Relaxed structures: Al0.8125Ga0.1875As/Al0.375Ga0.625As on AlAs0.9375P0.0625(110)

Each layer is strained to the substrate's lattice, and an alloy is one quasirandom cell.

Bulk Al0.8125Ga0.1875As, strained in its (110) plane (13 Al, 16 As and 3 Ga atoms), relaxed in r2SCAN+rVV10:
32
Lattice="7.9946 0 0 0 11.306 0 0 0 8.0189" pbc="T T T"
Al 7.993 0.002 1.003
As 1.999 4.238 1.003
As 5.995 4.239 1.004
Al 0.001 5.653 1.001
Al 3.997 5.651 1.001
As 1.999 9.892 1.001
As 5.996 9.89 1.003
Al 3.999 11.304 1.003
As 0 1.414 3.008
As 3.997 1.413 3.005
Al 1.999 2.828 3.008
Al 5.995 2.824 3.007
As 3.998 7.065 3.005
As 7.994 7.065 3.008
Al 1.999 8.48 3.008
Al 5.995 8.481 3.008
Ga 3.999 0.001 5.012
Al 7.993 0.005 5.011
As 1.996 4.238 5.011
As 5.999 4.239 5.009
Al 0.001 5.657 5.014
Ga 3.997 5.653 5.013
As 1.996 9.892 5.013
As 5.999 9.891 5.012
As 0.003 1.412 7.016
As 3.994 1.412 7.019
Al 1.999 2.831 7.015
Ga 5.994 2.827 7.015
As 0 7.067 7.016
As 3.997 7.067 7.019
Al 2 8.48 7.016
Al 5.995 8.481 7.016

Bulk Al0.375Ga0.625As, strained in its (110) plane (Al0.375Ga0.625As), relaxed in r2SCAN+rVV10:
{"group": "Pm", "cell": {"a": 7.995, "b": 8.004, "c": 11.306, "beta": 90.0}, "sites": [["Al", "1a", 0.9997, 0, 0.4995], ["Al", "1b", 0.0005, 0.5, 0.0001], ["Al", "1b", 0.5002, 0.5, 0.5001], ["Al", "1b", 0.9999, 0.5, 0.4998], ["Al", "2c", 0.75, 0.2498, 0.7498], ["As", "1a", 0.2498, 0, 0.6248], ["As", "1a", 0.25, 0, 0.1251], ["As", "1a", 0.7499, 0, 0.1248], ["As", "1a", 0.75, 0, 0.6249], ["As", "1b", 0.25, 0.5, 0.625], ["As", "1b", 0.25, 0.5, 0.1252], ["As", "1b", 0.7501, 0.5, 0.1249], ["As", "1b", 0.7501, 0.5, 0.6251], ["As", "2c", 0.0001, 0.25, 0.375], ["As", "2c", 0.4998, 0.2501, 0.3751], ["As", "2c", 0.5003, 0.25, 0.8753], ["As", "2c", 0.9998, 0.25, 0.8751], ["Ga", "1a", 0.0003, 0, 0.0001], ["Ga", "1a", 0.4996, 0, 0.0002], ["Ga", "1a", 0.4999, 0, 0.4997], ["Ga", "1b", 0.4996, 0.5, 0.0004], ["Ga", "2c", 0.2502, 0.2498, 0.2498], ["Ga", "2c", 0.2502, 0.2498, 0.7504], ["Ga", "2c", 0.7498, 0.2499, 0.2498]]}

A superlattice of the two layers (38 Al, 64 As and 26 Ga atoms), relaxed in r2SCAN:
128
Lattice="7.9946 0 0 0 11.306 0 0 0 32.0453" pbc="T T T"
As 1.999 4.238 1.004
As 5.996 4.239 1.005
Al 3.997 5.65 1.006
Al 0 5.654 1.006
As 1.999 9.892 1.005
As 5.995 9.891 1.007
Al 3.999 11.302 1.003
Al 7.993 11.304 1.002
As 0 1.412 3.006
As 3.996 1.412 3.004
Al 1.999 2.827 3.008
Al 5.994 2.824 3.007
As 3.998 7.065 3.006
As 7.993 7.065 3.01
Al 1.999 8.478 3.008
Al 5.995 8.478 3.008
Ga 3.998 0.001 5.013
Al 7.993 0.005 5.01
As 1.995 4.237 5.011
As 6 4.238 5.009
Al 0.001 5.657 5.014
Ga 3.998 5.652 5.015
As 1.995 9.891 5.011
As 5.999 9.89 5.01
As 0.003 1.411 7.015
As 3.994 1.412 7.02
Al 1.999 2.831 7.015
Ga 5.994 2.827 7.015
As 0 7.067 7.016
As 3.997 7.067 7.019
Al 2 8.481 7.014
Al 5.995 8.481 7.014
Al 7.993 0.001 9.02
As 1.999 4.238 9.02
As 5.996 4.239 9.023
Al 0.001 5.654 9.018
Al 3.997 5.651 9.018
As 1.999 9.891 9.019
As 5.996 9.89 9.02
Al 3.999 11.303 9.021
As 0 1.413 11.024
As 3.997 1.413 11.022
Al 1.999 2.827 11.024
Al 5.995 2.824 11.024
As 3.998 7.065 11.021
As 7.994 7.065 11.024
Al 1.999 8.48 11.025
Al 5.995 8.48 11.025
Ga 3.999 0.001 13.031
Al 7.993 0.005 13.027
As 1.995 4.236 13.027
As 5.999 4.237 13.027
Al 0.001 5.657 13.029
Ga 3.998 5.652 13.03
As 1.995 9.891 13.029
As 5.999 9.89 13.028
As 0.003 1.411 15.033
As 3.994 1.412 15.036
Al 1.997 2.831 15.032
Ga 5.994 2.826 15.035
As 0 7.068 15.031
As 3.998 7.066 15.034
Al 2.001 8.48 15.031
Al 5.994 8.48 15.03
Al 7.992 0.003 17.039
As 1.998 4.239 17.036
As 5.996 4.241 17.039
Al 0.001 5.655 17.032
Al 3.996 5.65 17.033
As 1.996 9.893 17.035
As 5.998 9.889 17.034
Ga 4 11.303 17.04
As 0.003 1.413 19.039
As 3.994 1.413 19.04
Al 1.999 2.831 19.039
Ga 5.994 2.822 19.042
As 3.998 7.064 19.036
As 7.993 7.065 19.035
Ga 2 8.483 19.042
Ga 5.994 8.483 19.042
Ga 4.001 -0.001 21.042
Ga 7.992 0.001 21.042
As 1.998 4.242 21.039
As 5.999 4.242 21.041
Al 0.002 5.66 21.039
Ga 3.999 5.657 21.041
As 1.999 9.894 21.043
As 5.996 9.892 21.043
As 0.003 1.413 23.043
As 3.994 1.412 23.043
Al 1.999 2.831 23.039
Ga 5.994 2.822 23.041
As 3.998 7.064 23.044
As 7.993 7.065 23.042
Ga 2 8.481 23.043
Ga 5.994 8.482 23.042
Al 7.991 0.001 25.043
As 1.997 4.239 25.042
As 5.997 4.241 25.044
Al 3.996 5.65 25.043
Al 0 5.655 25.042
As 1.997 9.894 25.044
As 5.997 9.892 25.044
Ga 4 11.302 25.044
As 0.003 1.413 27.044
As 3.993 1.412 27.044
Al 1.999 2.831 27.046
Ga 5.994 2.822 27.047
As 3.998 7.064 27.043
As 7.993 7.065 27.043
Ga 2 8.481 27.046
Ga 5.994 8.482 27.047
Ga 4 0 29.046
Ga 7.992 0.001 29.046
As 1.997 4.242 29.045
As 6 4.243 29.045
Al 0.003 5.66 29.045
Ga 3.999 5.656 29.047
As 1.999 9.895 29.045
As 5.996 9.892 29.046
As 0.004 1.413 31.048
As 3.993 1.412 31.049
Al 2 2.831 31.043
Ga 5.994 2.823 31.043
As -0.001 7.064 31.049
Ga 1.999 8.482 31.045
Ga 5.996 8.482 31.046
As 3.998 7.065 31.051
